Relaxed surfaces of Ni8GeSi7 (P-1)

Miller indices refer to the conventional cell with roughly a = 7.8 Å, b = 7.8 Å, c = 8.4 Å, alpha = 115.5°, beta = 115.5°, gamma = 94.1°. A slab's termination, or an adsorbate's site, needn't be the most stable one. Unless it was free, the lattice is the bulk crystal's, which may come from another functional.

A (001) slab with Cl added as an adsorbate (1 Cl, 4 Ge, 32 Ni and 28 Si atoms), relaxed in RPBE with the first 32 atoms held:
65
Lattice="7.7429 0 0 -0.6494 7.7213 0 0 0 25.8758" pbc="T T F"
Ge 4.844 0.307 5.541
Si 0.33 0.938 5.916
Ni 2.594 1.244 5.94
Ni 4.874 2.712 5.918
Si 0.558 4.315 5.934
Si 3.894 4.788 5.874
Ni 6.146 5.111 5.951
Ni 0.699 6.585 6.009
Ni 6.393 1.163 7.498
Ni 0.94 2.655 7.482
Si 3.244 2.829 7.457
Si 6.401 3.455 7.476
Ni 2.244 5.029 7.488
Ni 4.481 6.474 7.517
Si 6.737 6.718 7.474
Si 2.306 7.35 7.455
Si 0.289 0.999 9.13
Ni 2.585 1.261 9.119
Si 0.638 4.242 9.14
Ni 0.651 6.546 9.101
Si 4.855 0.378 9.151
Ni 4.877 2.679 9.188
Si 3.865 4.85 9.156
Ni 6.143 5.084 9.201
Ni 0.944 2.593 10.788
Si 3.239 2.844 10.84
Si 6.431 3.464 10.839
Ni 2.24 4.992 10.789
Si 6.815 6.72 10.85
Ge 2.204 7.353 10.844
Ni 6.414 1.162 10.852
Ni 4.525 6.499 10.867
Si 4.848 0.399 12.536
Si 0.303 1.03 12.539
Ni 4.865 2.703 12.51
Ge 0.691 4.237 12.538
Si 3.81 4.868 12.541
Ni 6.102 5.084 12.52
Ni 2.599 1.276 12.578
Ni 0.654 6.601 12.593
Ni 6.397 1.189 14.183
Si 6.397 3.472 14.225
Ni 4.478 6.514 14.186
Si 6.756 6.75 14.199
Ni 0.967 2.601 14.255
Si 3.268 2.855 14.261
Ni 2.24 5.045 14.295
Si 2.255 7.373 14.261
Ni 6.133 5.13 15.81
Si 4.885 0.427 15.91
Si 0.319 1.01 15.891
Si 0.55 4.252 15.863
Si 3.894 4.832 15.913
Ni 0.642 6.561 15.852
Ni 2.628 1.238 15.969
Ni 4.88 2.713 15.955
Ni 2.154 4.983 17.3
Ni 6.449 1.157 17.423
Ni 0.915 2.64 17.355
Ni 4.479 6.466 17.392
Si 2.313 7.229 17.413
Si 6.734 6.78 17.481
Si 3.177 2.91 17.598
Ge 6.489 3.585 17.799
Cl 3.703 2.558 19.635

A (001) slab with Cl added as an adsorbate (1 Cl, 4 Ge, 32 Ni and 28 Si atoms), relaxed in RPBE with the first 32 atoms held:
65
Lattice="7.7429 0 0 -0.6494 7.7213 0 0 0 25.8758" pbc="T T F"
Ge 4.844 0.307 5.541
Si 0.33 0.938 5.916
Ni 2.594 1.244 5.94
Ni 4.874 2.712 5.918
Si 0.558 4.315 5.934
Si 3.894 4.788 5.874
Ni 6.146 5.111 5.951
Ni 0.699 6.585 6.009
Ni 6.393 1.163 7.498
Ni 0.94 2.655 7.482
Si 3.244 2.829 7.457
Si 6.401 3.455 7.476
Ni 2.244 5.029 7.488
Ni 4.481 6.474 7.517
Si 6.737 6.718 7.474
Si 2.306 7.35 7.455
Si 0.289 0.999 9.13
Ni 2.585 1.261 9.119
Si 0.638 4.242 9.14
Ni 0.651 6.546 9.101
Si 4.855 0.378 9.151
Ni 4.877 2.679 9.188
Si 3.865 4.85 9.156
Ni 6.143 5.084 9.201
Ni 0.944 2.593 10.788
Si 3.239 2.844 10.84
Si 6.431 3.464 10.839
Ni 2.24 4.992 10.789
Si 6.815 6.72 10.85
Ge 2.204 7.353 10.844
Ni 6.414 1.162 10.852
Ni 4.525 6.499 10.867
Si 4.849 0.394 12.543
Si 0.306 1.018 12.526
Ni 4.865 2.697 12.51
Ge 0.698 4.232 12.537
Si 3.818 4.87 12.543
Ni 6.115 5.085 12.544
Ni 2.599 1.27 12.596
Ni 0.66 6.592 12.572
Ni 6.409 1.178 14.179
Si 6.443 3.447 14.201
Ni 4.495 6.518 14.192
Si 6.795 6.774 14.213
Si 2.256 7.329 14.237
Ni 0.962 2.591 14.259
Si 3.268 2.852 14.255
Ni 2.234 5.021 14.299
Ni 6.135 5.115 15.72
Si 4.954 0.422 15.948
Si 0.291 1.069 15.944
Ni 2.614 1.212 15.895
Ni 4.919 2.693 15.908
Si 3.9 4.844 15.896
Ni 0.652 6.558 15.914
Si 0.557 4.19 15.968
Si 3.175 2.927 17.447
Ni 2.19 5 17.354
Ni 4.503 6.434 17.409
Si 2.368 7.259 17.413
Si 6.728 6.673 17.456
Ni 6.477 1.115 17.608
Ni 0.904 2.628 17.611
Ge 6.329 3.726 17.858
Cl 0.126 1.488 19.491

A (001) slab (4 Ge, 32 Ni and 28 Si atoms), relaxed in RPBE with the first 32 atoms held:
64
Lattice="7.7429 0 0 -0.6494 7.7213 0 0 0 25.8758" pbc="T T F"
Ge 4.844 0.307 5.541
Si 0.33 0.938 5.916
Ni 2.594 1.244 5.94
Ni 4.874 2.712 5.918
Si 0.558 4.315 5.934
Si 3.894 4.788 5.874
Ni 6.146 5.111 5.951
Ni 0.699 6.585 6.009
Ni 6.393 1.163 7.498
Ni 0.94 2.655 7.482
Si 3.244 2.829 7.457
Si 6.401 3.455 7.476
Ni 2.244 5.029 7.488
Ni 4.481 6.474 7.517
Si 6.737 6.718 7.474
Si 2.306 7.35 7.455
Si 0.289 0.999 9.13
Ni 2.585 1.261 9.119
Si 0.638 4.242 9.14
Ni 0.651 6.546 9.101
Si 4.855 0.378 9.151
Ni 4.877 2.679 9.188
Si 3.865 4.85 9.156
Ni 6.143 5.084 9.201
Ni 0.944 2.593 10.788
Si 3.239 2.844 10.84
Si 6.431 3.464 10.839
Ni 2.24 4.992 10.789
Si 6.815 6.72 10.85
Ge 2.204 7.353 10.844
Ni 6.414 1.162 10.852
Ni 4.525 6.499 10.867
Si 4.852 0.405 12.536
Si 0.3 1.024 12.536
Ni 4.869 2.708 12.523
Ge 0.687 4.237 12.53
Si 3.82 4.87 12.528
Ni 6.109 5.091 12.507
Ni 2.596 1.276 12.587
Ni 0.65 6.599 12.585
Ni 6.408 1.193 14.188
Si 3.251 2.87 14.248
Si 6.428 3.493 14.225
Ni 4.49 6.509 14.173
Si 6.768 6.741 14.22
Si 2.254 7.351 14.236
Ni 0.954 2.61 14.252
Ni 2.239 5.047 14.274
Si 4.884 0.42 15.897
Si 0.301 1.042 15.918
Ni 2.601 1.217 15.894
Ni 4.895 2.71 15.876
Si 0.58 4.241 15.918
Si 3.902 4.872 15.896
Ni 6.155 5.121 15.856
Ni 0.649 6.56 15.884
Ni 0.945 2.631 17.434
Si 3.211 2.936 17.448
Ni 2.192 5.008 17.357
Ni 4.492 6.48 17.415
Si 2.336 7.274 17.434
Ni 6.415 1.159 17.454
Si 6.744 6.8 17.504
Ge 6.435 3.571 17.842

A (001) slab with H added as an adsorbate (4 Ge, 1 H, 32 Ni and 28 Si atoms), relaxed in RPBE with the first 32 atoms held:
65
Lattice="7.7429 0 0 -0.6494 7.7213 0 0 0 25.8758" pbc="T T F"
Ge 4.844 0.307 5.541
Si 0.33 0.938 5.916
Ni 2.594 1.244 5.94
Ni 4.874 2.712 5.918
Si 0.558 4.315 5.934
Si 3.894 4.788 5.874
Ni 6.146 5.111 5.951
Ni 0.699 6.585 6.009
Ni 6.393 1.163 7.498
Ni 0.94 2.655 7.482
Si 3.244 2.829 7.457
Si 6.401 3.455 7.476
Ni 2.244 5.029 7.488
Ni 4.481 6.474 7.517
Si 6.737 6.718 7.474
Si 2.306 7.35 7.455
Si 0.289 0.999 9.13
Ni 2.585 1.261 9.119
Si 0.638 4.242 9.14
Ni 0.651 6.546 9.101
Si 4.855 0.378 9.151
Ni 4.877 2.679 9.188
Si 3.865 4.85 9.156
Ni 6.143 5.084 9.201
Ni 0.944 2.593 10.788
Si 3.239 2.844 10.84
Si 6.431 3.464 10.839
Ni 2.24 4.992 10.789
Si 6.815 6.72 10.85
Ge 2.204 7.353 10.844
Ni 6.414 1.162 10.852
Ni 4.525 6.499 10.867
Si 4.851 0.391 12.542
Si 0.303 1.028 12.539
Ni 4.866 2.7 12.507
Ge 0.696 4.239 12.539
Si 3.811 4.871 12.541
Ni 6.103 5.084 12.519
Ni 2.599 1.273 12.576
Ni 0.656 6.601 12.597
Ni 6.399 1.186 14.184
Si 3.265 2.856 14.247
Si 6.41 3.475 14.22
Ni 4.479 6.507 14.198
Si 6.757 6.746 14.203
Ni 0.968 2.602 14.253
Ni 2.245 5.039 14.303
Si 2.259 7.368 14.262
Ni 6.138 5.125 15.818
Si 4.876 0.423 15.912
Si 0.322 1.017 15.89
Ni 4.891 2.704 15.91
Si 0.556 4.248 15.876
Si 3.897 4.802 15.934
Ni 0.646 6.561 15.858
Ni 2.626 1.236 15.96
Ni 2.157 4.985 17.311
Ni 6.443 1.161 17.417
Ni 0.916 2.639 17.371
Ni 4.48 6.459 17.391
Si 2.314 7.241 17.432
Si 6.731 6.791 17.468
Si 3.196 2.892 17.601
Ge 6.469 3.57 17.804
H 3.76 2.617 18.972

A (001) slab with H added as an adsorbate (4 Ge, 1 H, 32 Ni and 28 Si atoms), relaxed in RPBE with the first 32 atoms held:
65
Lattice="7.7429 0 0 -0.6494 7.7213 0 0 0 25.8758" pbc="T T F"
Ge 4.844 0.307 5.541
Si 0.33 0.938 5.916
Ni 2.594 1.244 5.94
Ni 4.874 2.712 5.918
Si 0.558 4.315 5.934
Si 3.894 4.788 5.874
Ni 6.146 5.111 5.951
Ni 0.699 6.585 6.009
Ni 6.393 1.163 7.498
Ni 0.94 2.655 7.482
Si 3.244 2.829 7.457
Si 6.401 3.455 7.476
Ni 2.244 5.029 7.488
Ni 4.481 6.474 7.517
Si 6.737 6.718 7.474
Si 2.306 7.35 7.455
Si 0.289 0.999 9.13
Ni 2.585 1.261 9.119
Si 0.638 4.242 9.14
Ni 0.651 6.546 9.101
Si 4.855 0.378 9.151
Ni 4.877 2.679 9.188
Si 3.865 4.85 9.156
Ni 6.143 5.084 9.201
Ni 0.944 2.593 10.788
Si 3.239 2.844 10.84
Si 6.431 3.464 10.839
Ni 2.24 4.992 10.789
Si 6.815 6.72 10.85
Ge 2.204 7.353 10.844
Ni 6.414 1.162 10.852
Ni 4.525 6.499 10.867
Si 4.855 0.394 12.543
Si 0.306 1.024 12.536
Ni 4.868 2.698 12.514
Ge 0.695 4.229 12.541
Si 3.817 4.865 12.537
Ni 6.111 5.084 12.519
Ni 2.602 1.27 12.604
Ni 0.656 6.591 12.574
Ni 6.411 1.182 14.19
Si 6.419 3.467 14.215
Ni 4.493 6.502 14.185
Si 6.779 6.739 14.21
Si 2.265 7.326 14.236
Ni 0.969 2.605 14.272
Si 3.281 2.854 14.265
Ni 2.243 5.024 14.298
Ni 6.136 5.119 15.791
Si 4.922 0.404 15.936
Si 0.318 1.015 15.88
Ni 2.622 1.204 15.887
Ni 4.918 2.686 15.945
Si 0.544 4.222 15.933
Si 3.899 4.849 15.916
Ni 0.646 6.557 15.908
Ni 2.162 4.972 17.355
Ni 4.506 6.453 17.428
Si 2.352 7.242 17.422
Ni 6.535 1.159 17.53
Ni 0.91 2.593 17.506
Si 3.182 2.908 17.484
Si 6.747 6.698 17.524
Ge 6.379 3.681 17.882
H 0.082 1.518 18.457

A (001) slab with O2H added as an adsorbate (4 Ge, 1 H, 32 Ni, 2 O and 28 Si atoms), relaxed in RPBE with the first 32 atoms held:
67
Lattice="7.7429 0 0 -0.6494 7.7213 0 0 0 25.8758" pbc="T T F"
Ge 4.844 0.307 5.541
Si 0.33 0.938 5.916
Ni 2.594 1.244 5.94
Ni 4.874 2.712 5.918
Si 0.558 4.315 5.934
Si 3.894 4.788 5.874
Ni 6.146 5.111 5.951
Ni 0.699 6.585 6.009
Ni 6.393 1.163 7.498
Ni 0.94 2.655 7.482
Si 3.244 2.829 7.457
Si 6.401 3.455 7.476
Ni 2.244 5.029 7.488
Ni 4.481 6.474 7.517
Si 6.737 6.718 7.474
Si 2.306 7.35 7.455
Si 0.289 0.999 9.13
Ni 2.585 1.261 9.119
Si 0.638 4.242 9.14
Ni 0.651 6.546 9.101
Si 4.855 0.378 9.151
Ni 4.877 2.679 9.188
Si 3.865 4.85 9.156
Ni 6.143 5.084 9.201
Ni 0.944 2.593 10.788
Si 3.239 2.844 10.84
Si 6.431 3.464 10.839
Ni 2.24 4.992 10.789
Si 6.815 6.72 10.85
Ge 2.204 7.353 10.844
Ni 6.414 1.162 10.852
Ni 4.525 6.499 10.867
Si 4.851 0.399 12.538
Si 0.302 1.028 12.539
Ni 4.865 2.702 12.515
Ge 0.693 4.236 12.538
Si 3.811 4.867 12.539
Ni 6.103 5.084 12.515
Ni 2.599 1.274 12.581
Ni 0.655 6.6 12.594
Ni 6.4 1.187 14.19
Si 6.41 3.474 14.22
Ni 4.481 6.509 14.182
Si 6.757 6.749 14.202
Ni 0.965 2.598 14.256
Si 3.263 2.857 14.255
Ni 2.242 5.039 14.298
Si 2.257 7.364 14.259
Ni 6.139 5.126 15.811
Si 4.878 0.419 15.911
Si 0.316 1.019 15.907
Ni 4.883 2.708 15.925
Si 0.558 4.24 15.879
Si 3.9 4.834 15.915
Ni 0.639 6.554 15.853
Ni 2.619 1.23 15.954
Ni 2.163 4.979 17.305
Ni 6.436 1.153 17.431
Ni 0.933 2.635 17.394
Ni 4.479 6.465 17.404
Si 2.306 7.23 17.421
Si 6.737 6.779 17.485
Si 3.213 2.897 17.58
Ge 6.479 3.574 17.792
O 3.973 2.564 19.089
O 2.848 2.541 20.118
H 2.93 1.608 20.401

A (001) slab with O2H added as an adsorbate (4 Ge, 1 H, 32 Ni, 2 O and 28 Si atoms), relaxed in RPBE with the first 32 atoms held:
67
Lattice="7.7429 0 0 -0.6494 7.7213 0 0 0 25.8758" pbc="T T F"
Ge 4.844 0.307 5.541
Si 0.33 0.938 5.916
Ni 2.594 1.244 5.94
Ni 4.874 2.712 5.918
Si 0.558 4.315 5.934
Si 3.894 4.788 5.874
Ni 6.146 5.111 5.951
Ni 0.699 6.585 6.009
Ni 6.393 1.163 7.498
Ni 0.94 2.655 7.482
Si 3.244 2.829 7.457
Si 6.401 3.455 7.476
Ni 2.244 5.029 7.488
Ni 4.481 6.474 7.517
Si 6.737 6.718 7.474
Si 2.306 7.35 7.455
Si 0.289 0.999 9.13
Ni 2.585 1.261 9.119
Si 0.638 4.242 9.14
Ni 0.651 6.546 9.101
Si 4.855 0.378 9.151
Ni 4.877 2.679 9.188
Si 3.865 4.85 9.156
Ni 6.143 5.084 9.201
Ni 0.944 2.593 10.788
Si 3.239 2.844 10.84
Si 6.431 3.464 10.839
Ni 2.24 4.992 10.789
Si 6.815 6.72 10.85
Ge 2.204 7.353 10.844
Ni 6.414 1.162 10.852
Ni 4.525 6.499 10.867
Si 4.862 0.4 12.547
Si 0.295 1.019 12.543
Ni 4.871 2.707 12.535
Ge 0.686 4.234 12.533
Si 3.819 4.876 12.532
Ni 6.109 5.089 12.503
Ni 2.594 1.271 12.587
Ni 0.648 6.592 12.578
Ni 6.415 1.188 14.206
Si 3.239 2.877 14.232
Si 6.435 3.513 14.246
Ni 4.501 6.499 14.191
Si 6.777 6.724 14.227
Si 2.242 7.336 14.226
Ni 0.949 2.609 14.257
Ni 2.234 5.042 14.283
Ni 4.888 2.703 15.837
Si 4.85 0.42 15.863
Si 0.308 1.012 15.916
Ni 2.591 1.22 15.862
Si 0.586 4.238 15.935
Si 3.924 4.852 15.889
Ni 6.179 5.122 15.935
Ni 0.644 6.561 15.903
Ni 2.223 5 17.328
Ni 6.381 1.135 17.377
Ni 0.94 2.607 17.421
Si 3.211 2.917 17.437
Ni 4.495 6.492 17.383
Si 2.346 7.268 17.394
Si 6.771 6.8 17.596
Ge 6.382 3.488 17.83
O -0.083 6.509 19.043
O 6.656 6.64 20.177
H 6.621 5.702 20.453

A (001) slab with S added as an adsorbate (4 Ge, 32 Ni, 1 S and 28 Si atoms), relaxed in RPBE with the first 32 atoms held:
65
Lattice="7.7429 0 0 -0.6494 7.7213 0 0 0 25.8758" pbc="T T F"
Ge 4.844 0.307 5.541
Si 0.33 0.938 5.916
Ni 2.594 1.244 5.94
Ni 4.874 2.712 5.918
Si 0.558 4.315 5.934
Si 3.894 4.788 5.874
Ni 6.146 5.111 5.951
Ni 0.699 6.585 6.009
Ni 6.393 1.163 7.498
Ni 0.94 2.655 7.482
Si 3.244 2.829 7.457
Si 6.401 3.455 7.476
Ni 2.244 5.029 7.488
Ni 4.481 6.474 7.517
Si 6.737 6.718 7.474
Si 2.306 7.35 7.455
Si 0.289 0.999 9.13
Ni 2.585 1.261 9.119
Si 0.638 4.242 9.14
Ni 0.651 6.546 9.101
Si 4.855 0.378 9.151
Ni 4.877 2.679 9.188
Si 3.865 4.85 9.156
Ni 6.143 5.084 9.201
Ni 0.944 2.593 10.788
Si 3.239 2.844 10.84
Si 6.431 3.464 10.839
Ni 2.24 4.992 10.789
Si 6.815 6.72 10.85
Ge 2.204 7.353 10.844
Ni 6.414 1.162 10.852
Ni 4.525 6.499 10.867
Si 4.867 0.392 12.546
Si 0.301 1.016 12.54
Ni 4.879 2.703 12.501
Ge 0.69 4.23 12.535
Si 3.822 4.877 12.537
Ni 6.113 5.087 12.546
Ni 2.602 1.265 12.602
Ni 0.649 6.583 12.571
Ni 6.409 1.179 14.199
Ni 0.965 2.606 14.244
Si 3.282 2.892 14.224
Si 6.44 3.468 14.24
Ni 4.505 6.508 14.213
Si 2.252 7.303 14.203
Ni 2.234 5.029 14.299
Si 6.802 6.735 14.253
Ni 2.609 1.226 15.75
Si 4.841 0.425 15.907
Si 0.305 1.041 15.905
Ni 4.885 2.705 15.922
Si 3.919 4.861 15.881
Ni 6.181 5.094 15.862
Si 0.623 4.203 15.961
Ni 0.672 6.562 15.969
Ni 6.402 1.142 17.434
Ni 2.252 4.983 17.388
Ni 4.468 6.474 17.386
Ni 0.995 2.555 17.507
Si 3.274 2.913 17.549
Si 6.71 6.792 17.495
Si 2.314 7.332 17.497
Ge 6.469 3.544 17.824
S 2.473 1.314 18.922

A (001) slab with S added as an adsorbate (4 Ge, 32 Ni, 1 S and 28 Si atoms), relaxed in RPBE with the first 32 atoms held:
65
Lattice="7.7429 0 0 -0.6494 7.7213 0 0 0 25.8758" pbc="T T F"
Ge 4.844 0.307 5.541
Si 0.33 0.938 5.916
Ni 2.594 1.244 5.94
Ni 4.874 2.712 5.918
Si 0.558 4.315 5.934
Si 3.894 4.788 5.874
Ni 6.146 5.111 5.951
Ni 0.699 6.585 6.009
Ni 6.393 1.163 7.498
Ni 0.94 2.655 7.482
Si 3.244 2.829 7.457
Si 6.401 3.455 7.476
Ni 2.244 5.029 7.488
Ni 4.481 6.474 7.517
Si 6.737 6.718 7.474
Si 2.306 7.35 7.455
Si 0.289 0.999 9.13
Ni 2.585 1.261 9.119
Si 0.638 4.242 9.14
Ni 0.651 6.546 9.101
Si 4.855 0.378 9.151
Ni 4.877 2.679 9.188
Si 3.865 4.85 9.156
Ni 6.143 5.084 9.201
Ni 0.944 2.593 10.788
Si 3.239 2.844 10.84
Si 6.431 3.464 10.839
Ni 2.24 4.992 10.789
Si 6.815 6.72 10.85
Ge 2.204 7.353 10.844
Ni 6.414 1.162 10.852
Ni 4.525 6.499 10.867
Si 4.854 0.406 12.542
Si 0.292 1.026 12.543
Ni 4.863 2.708 12.532
Ge 0.694 4.236 12.539
Si 3.813 4.87 12.534
Ni 6.108 5.092 12.491
Ni 2.588 1.268 12.577
Ni 0.652 6.601 12.605
Ni 6.406 1.199 14.203
Si 3.223 2.859 14.222
Si 6.432 3.513 14.222
Ni 4.489 6.504 14.166
Si 6.761 6.752 14.226
Ni 0.946 2.593 14.268
Ni 2.242 5.046 14.305
Si 2.246 7.363 14.267
Ni 4.87 2.693 15.767
Si 4.888 0.395 15.886
Si 0.568 4.245 15.872
Si 3.926 4.839 15.908
Ni 6.161 5.14 15.876
Ni 0.625 6.58 15.901
Si 0.262 1.061 15.976
Ni 2.595 1.225 15.959
Ni 2.187 4.991 17.319
Ni 4.459 6.466 17.417
Si 2.308 7.253 17.447
Ni 6.348 1.226 17.53
Ni 0.932 2.68 17.46
Si 3.239 2.919 17.501
Si 6.711 6.84 17.556
Ge 6.775 4.034 18.158
S 4.94 2.484 18.85
